Relaxed structures from a DFT study of Zr on Mo's site beside a vacancy of S in free-standing monolayer 2H-MoS2

They can include metastable forms and reference structures, such as a clean host or a free molecule. Learned potentials proposed many of the starting structures, and made any amorphous part.

A slab (Mo35S71Zr, charge +1, net moment 5 μB), relaxed in r2SCAN+rVV10:
107
Lattice="19.0338 0 0 -9.5169 16.4837 0 0 0 19" pbc="T T F"
S 3.25 1.8 7.895
S 15.782 1.8 7.897
S -0.001 1.946 7.937
S -1.616 4.689 7.868
S 1.614 4.689 7.867
S 6.376 1.834 7.978
S 9.517 1.834 7.994
S 12.658 1.834 7.979
S 4.786 4.595 7.964
S 7.942 4.585 7.996
S 11.091 4.585 7.997
S 14.247 4.595 7.966
S 6.355 7.337 7.999
S 9.517 7.333 8.011
S 12.678 7.337 8
S -3.193 7.361 7.972
S -0.001 7.376 7.957
S 3.192 7.361 7.971
S -4.759 10.076 8.004
S -1.587 10.087 7.991
S 1.586 10.088 7.991
S 4.758 10.076 8.004
S 7.934 10.073 8.02
S 11.099 10.073 8.02
S -6.323 12.789 8.009
S -3.159 12.81 8.001
S 0 12.82 7.997
S 3.159 12.81 8.002
S 6.322 12.79 8.01
S 9.516 12.82 8.032
S -7.859 15.508 7.973
S -4.699 15.538 7.978
S 4.698 15.539 7.979
S 7.857 15.508 7.974
S -1.568 15.561 7.992
S 1.568 15.561 7.993
Mo 1.694 2.843 9.347
Mo 17.338 2.843 9.348
Mo 6.369 0.002 9.542
Mo 12.664 0.002 9.543
Mo 4.765 2.747 9.509
Mo 14.268 2.747 9.511
Mo -3.18 5.514 9.502
Mo -0.001 5.517 9.469
Mo 3.179 5.514 9.5
Mo 6.349 5.499 9.545
Mo 12.683 5.499 9.546
Mo -1.59 8.249 9.533
Mo 1.589 8.249 9.532
Mo -6.273 16.464 9.517
Mo 6.272 16.464 9.518
Zr 0 0.045 9.556
Mo 9.516 0.004 9.555
Mo 7.937 2.75 9.551
Mo 11.096 2.75 9.551
Mo 9.516 5.5 9.561
Mo -4.761 8.247 9.555
Mo 4.76 8.247 9.554
Mo 7.93 8.24 9.57
Mo 11.103 8.24 9.57
Mo -6.336 10.975 9.573
Mo -3.166 10.984 9.561
Mo -0.001 10.991 9.554
Mo 3.165 10.984 9.561
Mo 6.335 10.975 9.573
Mo 9.516 10.992 9.581
Mo -7.888 13.7 9.575
Mo -4.738 13.727 9.558
Mo -1.579 13.733 9.558
Mo 1.578 13.733 9.558
Mo 4.737 13.727 9.559
Mo 7.887 13.7 9.575
S 3.105 1.841 11.023
S 15.928 1.842 11.025
S -1.565 4.544 11.012
S 1.565 4.544 11.01
S 6.333 1.842 11.093
S 9.516 1.836 11.113
S 12.699 1.842 11.094
S 4.744 4.577 11.072
S 7.927 4.579 11.111
S 11.105 4.58 11.112
S 14.289 4.577 11.073
S -3.166 7.315 11.091
S 0 7.311 11.069
S 3.165 7.314 11.09
S 6.337 7.319 11.116
S 9.516 7.323 11.127
S 12.695 7.319 11.117
S -4.745 10.062 11.124
S -1.58 10.062 11.11
S 1.579 10.062 11.11
S 4.744 10.062 11.124
S 7.927 10.066 11.132
S 11.106 10.066 11.133
S -6.31 12.799 11.129
S -3.158 12.814 11.119
S -0.001 12.817 11.118
S 3.157 12.814 11.119
S 6.309 12.798 11.13
S 9.516 12.83 11.125
S -7.833 15.556 11.131
S -4.718 15.571 11.1
S -1.578 15.571 11.112
S 1.577 15.57 11.112
S 4.717 15.57 11.102
S 7.833 15.556 11.132

A slab (Mo35S71Zr, charge +1, net moment 1 μB), relaxed in HSE06:
107
Lattice="18.902 0 0 -9.451 16.3696 0 0 0 19" pbc="T T F"
S 3.192 1.85 7.939
S 15.716 1.828 7.923
S 0.001 1.955 7.916
S -1.619 4.632 7.889
S 1.631 4.591 7.911
S -7.788 15.379 7.929
S 7.782 15.389 7.94
S 6.319 1.833 7.993
S 9.449 1.829 8.002
S 12.581 1.832 7.984
S 4.748 4.565 7.992
S 7.884 4.557 8.007
S 11.019 4.557 8.005
S 14.156 4.565 7.982
S -3.165 7.3 7.981
S 0.005 7.301 7.965
S 3.166 7.293 7.982
S 6.31 7.28 8.006
S 9.452 7.278 8.013
S 12.594 7.282 8.004
S -4.719 9.997 8
S -1.575 10.011 7.987
S 1.574 10.009 7.987
S 4.719 9.993 7.998
S 7.877 9.995 8.007
S 11.027 9.996 8.009
S -6.256 12.69 7.99
S -3.135 12.728 7.993
S -0.003 12.732 7.992
S 3.129 12.72 7.989
S 6.258 12.686 7.983
S 9.456 12.726 8.014
S 4.659 15.44 7.968
S -4.684 15.46 7.982
S -1.564 15.462 7.991
S 1.553 15.461 7.989
Mo -1.602 2.848 9.39
Mo 1.611 2.8 9.433
Zr 0.032 0.036 9.468
Mo 3.183 0.027 9.5
Mo 6.321 0.007 9.538
Mo 9.448 0.005 9.546
Mo 12.577 0.007 9.531
Mo 4.733 2.741 9.532
Mo 11.025 2.735 9.549
Mo 14.18 2.735 9.515
Mo 0.005 5.447 9.472
Mo -3.157 5.475 9.518
Mo 3.157 5.477 9.528
Mo 12.6 5.464 9.549
Mo -4.725 8.185 9.549
Mo -1.575 8.188 9.527
Mo 1.579 8.187 9.528
Mo 4.725 8.183 9.549
Mo -3.142 10.911 9.546
Mo 0 10.912 9.539
Mo 3.142 10.908 9.544
Mo -7.805 13.595 9.538
Mo -4.706 13.638 9.539
Mo -1.569 13.644 9.544
Mo 1.566 13.641 9.541
Mo 4.7 13.631 9.533
Mo 7.806 13.596 9.533
Mo 6.234 16.355 9.488
Mo 7.88 2.739 9.553
Mo 6.308 5.465 9.554
Mo 9.452 5.462 9.56
Mo 7.876 8.186 9.561
Mo 11.028 8.185 9.561
Mo -6.288 10.896 9.554
Mo 6.288 10.894 9.551
Mo 9.452 10.911 9.555
S 3.093 1.845 11.029
S 15.836 1.833 10.998
S -1.545 4.534 11.028
S 1.555 4.53 11.034
S 6.298 1.825 11.09
S 9.453 1.824 11.099
S 12.615 1.827 11.081
S 11.031 4.55 11.103
S 14.188 4.547 11.076
S 4.722 4.555 11.085
S 7.877 4.552 11.107
S 0.003 7.249 11.053
S -3.14 7.275 11.084
S 3.142 7.278 11.088
S 6.298 7.278 11.106
S 9.452 7.277 11.111
S 12.607 7.275 11.105
S -4.71 9.996 11.101
S -1.568 9.995 11.088
S 1.568 9.995 11.088
S 4.711 9.995 11.099
S 7.873 10.004 11.106
S 11.029 10.003 11.107
S -6.258 12.71 11.099
S -3.138 12.733 11.094
S -0.001 12.729 11.092
S 3.134 12.728 11.091
S 6.26 12.708 11.096
S 9.453 12.749 11.072
S -7.797 15.436 11.083
S 7.789 15.444 11.062
S -4.713 15.48 11.071
S -1.571 15.463 11.095
S 1.567 15.463 11.091
S 4.693 15.465 11.068

A slab (Mo35S71Zr, charge +1, net moment 3 μB), relaxed in HSE06:
107
Lattice="18.902 0 0 -9.451 16.3696 0 0 0 19" pbc="T T F"
S 3.184 1.82 7.929
S 15.714 1.848 7.947
S 0 1.945 7.924
S -1.63 4.586 7.916
S 1.617 4.629 7.888
S -7.784 15.392 7.942
S 7.796 15.383 7.937
S 6.318 1.833 7.987
S 9.454 1.83 8.002
S 12.585 1.832 7.995
S 4.745 4.565 7.984
S 7.882 4.556 8.007
S 11.019 4.557 8.008
S 14.155 4.563 7.995
S -3.166 7.291 7.983
S -0.005 7.299 7.967
S 3.165 7.298 7.984
S 6.307 7.282 8.006
S 9.45 7.278 8.015
S 12.592 7.279 8.006
S -4.721 9.993 7.998
S -1.575 10.008 7.986
S 1.575 10.011 7.987
S 4.721 9.998 8.002
S 7.874 9.996 8.01
S 11.022 9.996 8.01
S -6.263 12.689 7.984
S -3.133 12.722 7.99
S 0.003 12.732 7.991
S 3.138 12.729 7.994
S 6.262 12.695 7.994
S 9.452 12.727 8.019
S -4.662 15.439 7.965
S -1.556 15.462 7.989
S 1.566 15.463 7.992
S 4.691 15.462 7.987
Mo -1.609 2.8 9.442
Mo 1.597 2.854 9.393
Mo 6.32 0.006 9.532
Mo 9.453 0.006 9.546
Mo 12.583 0.007 9.54
Mo 15.725 0.027 9.508
Zr 18.882 0.03 9.491
Mo 4.72 2.737 9.518
Mo 7.877 2.734 9.55
Mo 14.169 2.74 9.536
Mo -0.004 5.445 9.476
Mo -3.156 5.476 9.53
Mo 3.154 5.471 9.52
Mo -4.726 8.183 9.549
Mo -1.58 8.186 9.528
Mo 1.575 8.188 9.528
Mo -3.143 10.908 9.543
Mo 0 10.912 9.539
Mo 3.142 10.911 9.546
Mo -7.808 13.589 9.539
Mo -4.705 13.634 9.535
Mo -1.566 13.641 9.54
Mo 1.57 13.644 9.543
Mo 4.708 13.638 9.543
Mo 7.809 13.602 9.545
Mo -6.226 16.352 9.495
Mo 11.023 2.738 9.554
Mo 6.301 5.463 9.551
Mo 9.449 5.461 9.562
Mo 12.595 5.464 9.555
Mo 4.724 8.185 9.551
Mo 7.874 8.185 9.563
Mo 11.026 8.185 9.562
Mo -6.288 10.897 9.552
Mo 6.29 10.897 9.556
Mo 9.447 10.91 9.559
S 3.064 1.827 11.001
S 15.809 1.847 11.038
S -1.554 4.532 11.04
S 1.543 4.533 11.037
S 6.286 1.827 11.082
S 9.449 1.822 11.1
S 12.604 1.824 11.093
S 4.713 4.546 11.079
S 7.871 4.548 11.104
S 11.025 4.551 11.108
S 14.18 4.555 11.087
S -3.143 7.279 11.089
S -0.003 7.25 11.054
S 3.139 7.274 11.085
S 6.294 7.275 11.107
S 9.45 7.277 11.112
S 12.604 7.277 11.107
S -4.711 9.995 11.1
S -1.569 9.996 11.087
S 1.567 9.996 11.088
S 4.71 9.997 11.102
S 7.872 10.002 11.111
S 11.028 10.004 11.107
S -6.26 12.707 11.101
S -3.136 12.729 11.09
S 0.001 12.729 11.091
S 3.137 12.733 11.095
S 6.26 12.711 11.103
S 9.455 12.746 11.079
S -7.783 15.442 11.08
S 7.798 15.434 11.099
S -4.691 15.463 11.076
S -1.568 15.463 11.09
S 1.571 15.463 11.095
S 4.714 15.48 11.074

A slab (Mo35S71Zr, charge +1, net moment 1 μB), relaxed in HSE06:
107
Lattice="18.902 0 0 -9.451 16.3696 0 0 0 19" pbc="T T F"
S 3.187 1.826 7.923
S 15.711 1.849 7.94
S -0.002 1.955 7.919
S -1.631 4.59 7.914
S 1.619 4.632 7.89
S -7.783 15.39 7.94
S 7.789 15.379 7.93
S 6.321 1.83 7.984
S 9.453 1.828 8.002
S 12.583 1.832 7.994
S 4.747 4.564 7.982
S 7.883 4.556 8.004
S 11.019 4.556 8.007
S 14.154 4.564 7.993
S -3.166 7.292 7.984
S -0.005 7.3 7.967
S 3.165 7.3 7.982
S 6.308 7.281 8.003
S 9.451 7.277 8.012
S 12.593 7.279 8.006
S -4.718 9.992 7.999
S -1.574 10.008 7.989
S 1.574 10.01 7.988
S 4.719 9.996 8
S 7.875 9.995 8.008
S 11.025 9.995 8.007
S -6.258 12.685 7.983
S -3.129 12.719 7.99
S 0.003 12.73 7.993
S 3.135 12.727 7.994
S 6.256 12.689 7.99
S 9.447 12.726 8.014
S -4.659 15.438 7.968
S -1.553 15.459 7.989
S 1.564 15.461 7.992
S 4.685 15.46 7.983
Mo -1.611 2.8 9.436
Mo 1.603 2.848 9.39
Mo 6.325 0.006 9.53
Mo 9.454 0.004 9.546
Mo 12.582 0.006 9.538
Mo 15.72 0.026 9.502
Zr 18.87 0.036 9.47
Mo 4.722 2.734 9.514
Mo 7.877 2.734 9.548
Mo 14.169 2.74 9.533
Mo -0.005 5.446 9.474
Mo -3.157 5.476 9.53
Mo 3.157 5.474 9.518
Mo 6.303 5.463 9.548
Mo -1.58 8.186 9.53
Mo 1.575 8.186 9.528
Mo 4.725 8.184 9.549
Mo -3.142 10.907 9.545
Mo 0 10.911 9.541
Mo 3.142 10.91 9.546
Mo -7.806 13.595 9.533
Mo -4.701 13.63 9.534
Mo -1.566 13.64 9.542
Mo 1.569 13.643 9.544
Mo 4.706 13.637 9.54
Mo 7.805 13.594 9.538
Mo -6.233 16.354 9.488
Mo 11.023 2.737 9.553
Mo 9.45 5.46 9.56
Mo 12.594 5.464 9.554
Mo -4.725 8.182 9.55
Mo 7.874 8.184 9.56
Mo 11.026 8.185 9.56
Mo -6.288 10.894 9.551
Mo 6.288 10.895 9.554
Mo 9.45 10.91 9.555
S 3.066 1.831 10.998
S 15.808 1.844 11.03
S -1.554 4.529 11.037
S 1.546 4.533 11.03
S 6.287 1.826 11.08
S 9.449 1.823 11.099
S 12.604 1.824 11.09
S 4.715 4.545 11.075
S 7.871 4.548 11.102
S 11.025 4.55 11.107
S 14.18 4.554 11.086
S -0.003 7.248 11.055
S -3.143 7.277 11.09
S 3.141 7.274 11.084
S 6.296 7.274 11.104
S 9.45 7.276 11.11
S 12.603 7.277 11.106
S -4.712 9.994 11.101
S -1.569 9.994 11.09
S 1.568 9.994 11.09
S 4.711 9.995 11.101
S 7.873 10.002 11.107
S 11.028 10.004 11.106
S -6.26 12.707 11.096
S -3.135 12.728 11.092
S 0.001 12.728 11.093
S 3.138 12.732 11.094
S 6.259 12.708 11.099
S 9.45 12.748 11.072
S -7.789 15.444 11.061
S 7.797 15.435 11.085
S -4.693 15.464 11.068
S -1.567 15.462 11.091
S 1.571 15.462 11.095
S 4.713 15.479 11.071

A slab (Mo35S71Zr, net moment 2 μB), relaxed in HSE06:
107
Lattice="18.902 0 0 -9.451 16.3696 0 0 0 19" pbc="T T F"
S 3.188 1.842 7.927
S 15.714 1.842 7.923
S 0 1.937 7.897
S -1.621 4.592 7.899
S 1.622 4.591 7.901
S -7.795 15.386 7.926
S 7.796 15.385 7.925
S 6.317 1.83 7.986
S 9.45 1.828 7.998
S 12.584 1.83 7.984
S 4.744 4.562 7.985
S 7.882 4.556 8.002
S 11.019 4.556 8.001
S 14.158 4.563 7.983
S -3.162 7.291 7.975
S 0 7.291 7.958
S 3.162 7.291 7.976
S 6.307 7.28 8.001
S 9.451 7.279 8.009
S 12.594 7.281 8
S -4.719 9.995 7.993
S -1.574 10.007 7.98
S 1.574 10.007 7.98
S 4.719 9.995 7.994
S 7.877 10 8.004
S 11.025 10 8.003
S -6.259 12.693 7.982
S -3.134 12.726 7.984
S 0 12.731 7.985
S 3.134 12.725 7.984
S 6.259 12.693 7.982
S 9.451 12.734 8.012
S -4.684 15.456 7.973
S -1.562 15.461 7.984
S 1.561 15.461 7.983
S 4.684 15.455 7.97
Mo -1.602 2.794 9.408
Mo 1.601 2.794 9.41
Zr 0 0.048 9.472
Mo 3.182 0.021 9.49
Mo 6.32 0.004 9.529
Mo 9.451 0.002 9.539
Mo 12.582 0.004 9.527
Mo 15.72 0.021 9.487
Mo 4.726 2.737 9.521
Mo 7.876 2.736 9.546
Mo 11.025 2.736 9.545
Mo 14.175 2.738 9.518
Mo 0 5.439 9.467
Mo -3.151 5.472 9.516
Mo 3.151 5.473 9.518
Mo 6.304 5.463 9.546
Mo 12.598 5.463 9.545
Mo -4.722 8.183 9.542
Mo -1.576 8.184 9.519
Mo 1.576 8.184 9.52
Mo 4.722 8.183 9.543
Mo -6.287 10.898 9.546
Mo -3.141 10.909 9.537
Mo 0 10.91 9.531
Mo 3.141 10.91 9.537
Mo 6.287 10.898 9.546
Mo -7.806 13.606 9.532
Mo -4.705 13.635 9.53
Mo -1.569 13.642 9.535
Mo 1.568 13.642 9.534
Mo 4.704 13.635 9.529
Mo 7.806 13.605 9.53
Mo 9.451 5.461 9.555
Mo 7.874 8.188 9.555
Mo 11.027 8.188 9.555
Mo 9.451 10.914 9.55
S 3.08 1.84 11.018
S 15.821 1.84 11.015
S -1.547 4.518 11.022
S 1.547 4.519 11.023
S 0 7.242 11.045
S 6.291 1.823 11.081
S 9.451 1.821 11.091
S 12.611 1.823 11.078
S 7.873 4.55 11.099
S 11.029 4.55 11.098
S 14.187 4.55 11.074
S 4.714 4.55 11.075
S -3.138 7.272 11.078
S 3.138 7.273 11.079
S 6.295 7.277 11.098
S 9.451 7.279 11.103
S 12.607 7.277 11.097
S -4.709 9.996 11.092
S -1.568 9.993 11.079
S 1.567 9.993 11.079
S 4.709 9.996 11.092
S 7.873 10.008 11.1
S 11.029 10.007 11.1
S -6.259 12.712 11.091
S -3.137 12.731 11.084
S 0 12.728 11.082
S 3.137 12.732 11.084
S 6.259 12.713 11.09
S 9.451 12.756 11.065
S -7.798 15.441 11.077
S 7.797 15.441 11.074
S -4.714 15.477 11.061
S -1.571 15.461 11.085
S 1.572 15.461 11.085
S 4.715 15.478 11.058

A slab (Mo35S71Zr), relaxed in HSE06:
107
Lattice="18.902 0 0 -9.451 16.3696 0 0 0 19" pbc="T T F"
S 3.189 1.842 7.928
S 15.712 1.843 7.924
S 0.001 1.937 7.895
S -1.62 4.59 7.901
S 1.622 4.589 7.903
S -7.796 15.385 7.925
S 7.798 15.385 7.924
S 6.317 1.83 7.987
S 9.451 1.828 8
S 12.584 1.83 7.985
S 4.745 4.562 7.987
S 7.882 4.556 8.004
S 11.02 4.556 8.003
S 14.158 4.563 7.985
S -3.162 7.291 7.977
S 0.001 7.29 7.96
S 3.163 7.29 7.978
S 6.308 7.28 8.002
S 9.451 7.279 8.01
S 12.594 7.28 8.001
S -4.718 9.995 7.995
S -1.574 10.007 7.981
S 1.574 10.007 7.981
S 4.719 9.995 7.995
S 7.877 9.999 8.005
S 11.026 9.999 8.005
S -6.258 12.692 7.981
S -3.134 12.726 7.986
S 0 12.731 7.986
S 3.134 12.725 7.985
S 6.259 12.693 7.981
S 9.451 12.734 8.014
S -4.686 15.457 7.973
S -1.562 15.461 7.985
S 1.561 15.461 7.984
S 4.685 15.455 7.971
Mo -1.603 2.792 9.409
Mo 1.603 2.792 9.412
Mo 3.18 0.022 9.491
Mo 6.319 0.004 9.53
Mo 9.451 0.002 9.541
Mo 12.583 0.004 9.528
Mo 15.721 0.023 9.487
Zr 0 0.051 9.469
Mo 4.728 2.737 9.523
Mo 7.877 2.736 9.548
Mo 11.025 2.736 9.546
Mo 14.174 2.738 9.52
Mo 0 5.438 9.468
Mo -3.151 5.472 9.518
Mo 3.152 5.472 9.519
Mo 6.304 5.463 9.548
Mo 12.598 5.463 9.547
Mo -4.722 8.182 9.544
Mo -1.576 8.183 9.521
Mo 1.576 8.183 9.521
Mo 4.722 8.183 9.544
Mo -6.287 10.898 9.547
Mo -3.141 10.909 9.538
Mo 0 10.91 9.532
Mo 3.141 10.91 9.538
Mo 6.287 10.898 9.547
Mo -7.803 13.603 9.532
Mo -4.705 13.635 9.531
Mo -1.568 13.642 9.536
Mo 1.569 13.642 9.535
Mo 4.705 13.635 9.53
Mo 7.803 13.604 9.531
Mo 9.451 5.461 9.556
Mo 7.875 8.188 9.556
Mo 11.028 8.187 9.556
Mo 9.451 10.914 9.551
S 3.081 1.84 11.02
S 15.82 1.839 11.016
S -1.547 4.516 11.024
S 1.547 4.518 11.025
S 0 7.242 11.046
S 6.291 1.822 11.082
S 9.452 1.821 11.093
S 12.612 1.822 11.08
S 7.873 4.549 11.101
S 11.029 4.549 11.1
S 14.187 4.55 11.076
S 4.715 4.55 11.077
S -3.137 7.272 11.08
S 3.138 7.272 11.081
S 6.295 7.277 11.1
S 9.451 7.279 11.105
S 12.608 7.277 11.099
S -4.709 9.996 11.093
S -1.567 9.993 11.08
S 1.568 9.993 11.08
S 4.71 9.996 11.093
S 7.873 10.008 11.101
S 11.03 10.007 11.101
S -6.258 12.712 11.093
S -3.137 12.731 11.085
S 0 12.728 11.083
S 3.138 12.732 11.085
S 6.259 12.713 11.092
S 9.451 12.757 11.065
S -7.802 15.44 11.076
S 7.8 15.442 11.074
S -4.716 15.478 11.062
S -1.571 15.461 11.087
S 1.572 15.461 11.086
S 4.717 15.479 11.059

A slab (Mo35S71Zr, charge +2, net moment 2 μB), relaxed in HSE06:
107
Lattice="18.902 0 0 -9.451 16.3696 0 0 0 19" pbc="T T F"
S 3.187 1.82 7.93
S 15.715 1.839 7.939
S -1.636 4.626 7.902
S 1.622 4.628 7.887
S -7.773 15.375 7.935
S 7.78 15.381 7.941
S 6.32 1.833 7.986
S 9.452 1.829 7.998
S 12.58 1.834 7.988
S -0.009 1.958 7.953
S 4.748 4.565 7.981
S 7.883 4.555 8.003
S 11.017 4.557 8.007
S 14.15 4.563 7.991
S -3.171 7.298 7.985
S -0.003 7.307 7.965
S 3.167 7.298 7.98
S 6.308 7.28 8.001
S 9.45 7.275 8.012
S 12.59 7.279 8.004
S -4.721 9.992 8
S -1.576 10.01 7.986
S 1.574 10.012 7.986
S 4.72 9.996 7.998
S 7.875 9.991 8.007
S 11.024 9.99 8.01
S -6.258 12.68 7.984
S -3.132 12.721 7.993
S 0.001 12.731 7.99
S 3.133 12.723 7.993
S 6.26 12.686 7.987
S 9.456 12.719 8.014
S -4.659 15.438 7.967
S 4.664 15.445 7.973
S -1.557 15.461 7.989
S 1.559 15.463 7.992
Mo -1.612 2.858 9.419
Mo 1.608 2.857 9.404
Zr 0.015 0.002 9.471
Mo 6.322 0.006 9.533
Mo 9.45 0.008 9.546
Mo 12.581 0.011 9.536
Mo 4.72 2.736 9.518
Mo 7.88 2.734 9.549
Mo 14.171 2.735 9.527
Mo -3.163 5.479 9.531
Mo -0.002 5.45 9.473
Mo 3.157 5.472 9.519
Mo 6.302 5.463 9.548
Mo -1.58 8.189 9.529
Mo 1.578 8.19 9.527
Mo 4.726 8.184 9.548
Mo -3.143 10.906 9.546
Mo -0.001 10.912 9.54
Mo 3.143 10.908 9.545
Mo -7.804 13.579 9.539
Mo -4.707 13.632 9.537
Mo -1.565 13.641 9.543
Mo 1.568 13.642 9.543
Mo 4.706 13.634 9.539
Mo 7.809 13.59 9.538
Mo -6.224 16.356 9.495
Mo 6.236 16.361 9.495
Mo 11.022 2.735 9.552
Mo 9.448 5.46 9.56
Mo 12.594 5.465 9.555
Mo 7.873 8.182 9.56
Mo 11.026 8.181 9.562
Mo 14.171 8.184 9.552
Mo -6.289 10.893 9.554
Mo 6.29 10.893 9.553
Mo 9.448 10.906 9.557
S 3.072 1.828 11.007
S 15.832 1.845 11.015
S 1.549 4.539 11.039
S -1.553 4.552 11.043
S 6.288 1.829 11.082
S 9.449 1.823 11.102
S 12.606 1.826 11.09
S 4.717 4.549 11.078
S 7.871 4.548 11.104
S 14.177 4.549 11.085
S 11.023 4.55 11.107
S -3.146 7.282 11.09
S 0 7.255 11.054
S 3.142 7.275 11.084
S 6.295 7.274 11.106
S 9.448 7.274 11.113
S 12.601 7.276 11.111
S -4.712 9.994 11.104
S -1.569 9.996 11.091
S 1.568 9.995 11.089
S 4.712 9.994 11.102
S 7.871 9.997 11.109
S 11.026 9.998 11.109
S -6.259 12.701 11.104
S -3.136 12.728 11.093
S 0.001 12.729 11.094
S 3.136 12.728 11.094
S 6.262 12.705 11.101
S 9.456 12.741 11.078
S -7.779 15.432 11.078
S 7.792 15.438 11.074
S -4.69 15.464 11.077
S -1.568 15.463 11.093
S 1.568 15.464 11.093
S 4.697 15.47 11.076

A slab (Mo35S71Zr, charge -1, net moment 1 μB), relaxed in r2SCAN+rVV10:
107
Lattice="19.0338 0 0 -9.5169 16.4837 0 0 0 19" pbc="T T F"
S 3.204 1.845 7.914
S 15.829 1.845 7.914
S 0 1.931 7.89
S -1.628 4.626 7.886
S 1.628 4.626 7.886
S 0 7.349 7.948
S -7.854 15.498 7.89
S 7.853 15.499 7.89
S 6.357 1.841 7.976
S 9.517 1.839 7.992
S 12.676 1.841 7.976
S 4.774 4.593 7.976
S 7.935 4.587 7.997
S 11.098 4.587 7.997
S 14.26 4.593 7.976
S -3.184 7.343 7.97
S 3.183 7.343 7.969
S 6.35 7.332 7.996
S 9.517 7.33 8.005
S 12.684 7.332 7.996
S -4.754 10.069 7.987
S -1.586 10.08 7.974
S 1.586 10.08 7.974
S 4.753 10.069 7.987
S 7.929 10.07 7.999
S 11.104 10.07 7.999
S -6.324 12.792 7.977
S -3.162 12.814 7.978
S 0 12.82 7.979
S 3.161 12.814 7.978
S 6.323 12.792 7.977
S 9.517 12.81 7.991
S -4.72 15.557 7.959
S -1.574 15.567 7.977
S 1.574 15.567 7.978
S 4.72 15.557 7.959
Mo -1.593 2.812 9.396
Mo 1.592 2.813 9.396
Zr 0 0.001 9.455
Mo 3.201 0.014 9.478
Mo 6.358 0.002 9.526
Mo 9.517 0.001 9.54
Mo 12.675 0.002 9.526
Mo 15.832 0.014 9.478
Mo 4.753 2.754 9.515
Mo 7.929 2.752 9.546
Mo 11.105 2.752 9.546
Mo 14.281 2.754 9.515
Mo -3.168 5.508 9.515
Mo 0 5.483 9.462
Mo 3.168 5.508 9.515
Mo 6.343 5.5 9.547
Mo 12.69 5.5 9.547
Mo -4.753 8.243 9.545
Mo -1.586 8.243 9.52
Mo 1.586 8.243 9.52
Mo 4.753 8.243 9.545
Mo -6.33 10.981 9.547
Mo -3.165 10.987 9.539
Mo 0 10.987 9.533
Mo 3.164 10.987 9.539
Mo 6.329 10.981 9.547
Mo -7.903 13.709 9.526
Mo -4.745 13.731 9.529
Mo -1.582 13.735 9.536
Mo 1.581 13.735 9.536
Mo 4.745 13.731 9.529
Mo 7.902 13.709 9.526
Mo 9.517 5.498 9.558
Mo 7.929 8.244 9.558
Mo 11.105 8.244 9.558
Mo 9.517 10.989 9.551
S 3.083 1.847 11.012
S 15.95 1.847 11.012
S -1.548 4.543 11.026
S 1.548 4.543 11.026
S 6.325 1.833 11.085
S 9.517 1.832 11.1
S 12.708 1.833 11.085
S 4.74 4.577 11.081
S 7.924 4.579 11.107
S 11.109 4.579 11.107
S 14.294 4.577 11.081
S -3.157 7.321 11.087
S 0 7.295 11.052
S 3.157 7.321 11.087
S 6.336 7.328 11.107
S 9.517 7.33 11.114
S 12.698 7.327 11.107
S -4.744 10.071 11.103
S -1.579 10.064 11.088
S 1.579 10.064 11.088
S 4.744 10.071 11.103
S 7.926 10.08 11.108
S 11.108 10.08 11.108
S -6.327 12.816 11.093
S -3.167 12.822 11.092
S 0 12.817 11.092
S 3.166 12.822 11.092
S 6.327 12.816 11.093
S 9.517 12.839 11.082
S -7.866 15.565 11.09
S -4.758 15.584 11.063
S -1.587 15.568 11.092
S 1.586 15.568 11.092
S 4.757 15.584 11.063
S 7.866 15.565 11.09

A slab (Mo35S71Zr, charge -1, net moment 3 μB), relaxed in r2SCAN+rVV10:
107
Lattice="19.0338 0 0 -9.5169 16.4837 0 0 0 19" pbc="T T F"
S 3.249 1.819 7.89
S 15.786 1.819 7.89
S 0 1.949 7.906
S -1.617 4.668 7.879
S 1.617 4.667 7.879
S -7.858 15.504 7.95
S 6.376 1.83 7.974
S 9.517 1.832 7.991
S 12.658 1.83 7.973
S 4.78 4.593 7.968
S 7.939 4.585 7.993
S 11.095 4.585 7.993
S 14.254 4.593 7.968
S 6.353 7.337 7.998
S 9.517 7.334 8.008
S 12.681 7.337 7.998
S -3.185 7.358 7.969
S 0 7.359 7.96
S 3.185 7.357 7.97
S -4.754 10.073 7.999
S -1.585 10.083 7.987
S 1.585 10.083 7.987
S 4.754 10.073 8
S 7.933 10.077 8.013
S 11.101 10.077 8.012
S -6.316 12.791 7.999
S -3.155 12.809 7.991
S 0 12.816 7.992
S 3.156 12.809 7.991
S 6.317 12.791 7.999
S 9.517 12.825 8.02
S -4.706 15.546 7.973
S 4.706 15.546 7.973
S 7.859 15.504 7.95
S -1.568 15.558 7.984
S 1.569 15.558 7.984
Mo 1.677 2.802 9.36
Mo 17.357 2.803 9.359
Mo 3.22 0.003 9.497
Mo 15.813 0.003 9.497
Zr 0.002 0.069 9.511
Mo 4.77 2.742 9.506
Mo 7.935 2.75 9.545
Mo 11.099 2.75 9.545
Mo 14.264 2.741 9.506
Mo -3.175 5.517 9.501
Mo 0 5.498 9.47
Mo 3.175 5.517 9.502
Mo 6.349 5.499 9.542
Mo 12.685 5.498 9.541
Mo -4.755 8.244 9.55
Mo -1.587 8.248 9.53
Mo 1.588 8.248 9.531
Mo 4.756 8.244 9.55
Mo 0 10.987 9.549
Mo -4.732 13.725 9.546
Mo -1.578 13.732 9.549
Mo 1.578 13.732 9.549
Mo 4.732 13.725 9.546
Mo -3.145 16.482 9.534
Mo 0 16.48 9.546
Mo 3.145 16.482 9.534
Mo 9.517 5.498 9.556
Mo 7.931 8.245 9.564
Mo 11.104 8.245 9.563
Mo -6.33 10.978 9.563
Mo -3.163 10.986 9.554
Mo 3.163 10.986 9.554
Mo 6.331 10.978 9.563
Mo 9.517 10.995 9.569
Mo -7.884 13.713 9.555
Mo 7.884 13.714 9.555
S 3.115 1.843 11.022
S 15.92 1.843 11.021
S -1.569 4.532 11.003
S 1.57 4.532 11.004
S 6.337 1.834 11.086
S 9.517 1.832 11.102
S 12.698 1.834 11.086
S 4.743 4.573 11.067
S 7.926 4.578 11.104
S 11.108 4.578 11.104
S 14.291 4.573 11.067
S -3.161 7.316 11.089
S 0 7.299 11.063
S 3.161 7.316 11.089
S 6.338 7.321 11.108
S 9.517 7.325 11.117
S 12.696 7.321 11.108
S -4.743 10.064 11.115
S -1.579 10.062 11.104
S 1.579 10.062 11.104
S 4.743 10.064 11.115
S 7.927 10.076 11.121
S 11.107 10.076 11.121
S -6.31 12.807 11.112
S -3.157 12.817 11.11
S 0 12.815 11.108
S 3.157 12.817 11.11
S 6.31 12.807 11.112
S 9.517 12.844 11.103
S -7.844 15.564 11.102
S -4.734 15.578 11.078
S -1.579 15.567 11.103
S 1.58 15.567 11.103
S 4.734 15.578 11.078
S 7.845 15.565 11.101
